Relaxed crystal structures

NdAl3C3 (P63/mmc), relaxed in r2SCANh:
{"group": "P6_3/mmc", "cell": {"a": 3.467, "c": 17.643}, "sites": [["Nd", "2a", 0, 0, 0], ["Al", "4f", "1/3", "2/3", 0.1373], ["Al", "2d", "1/3", "2/3", 0.75], ["C", "4f", "1/3", "2/3", 0.5986], ["C", "2c", "1/3", "2/3", 0.25]]}
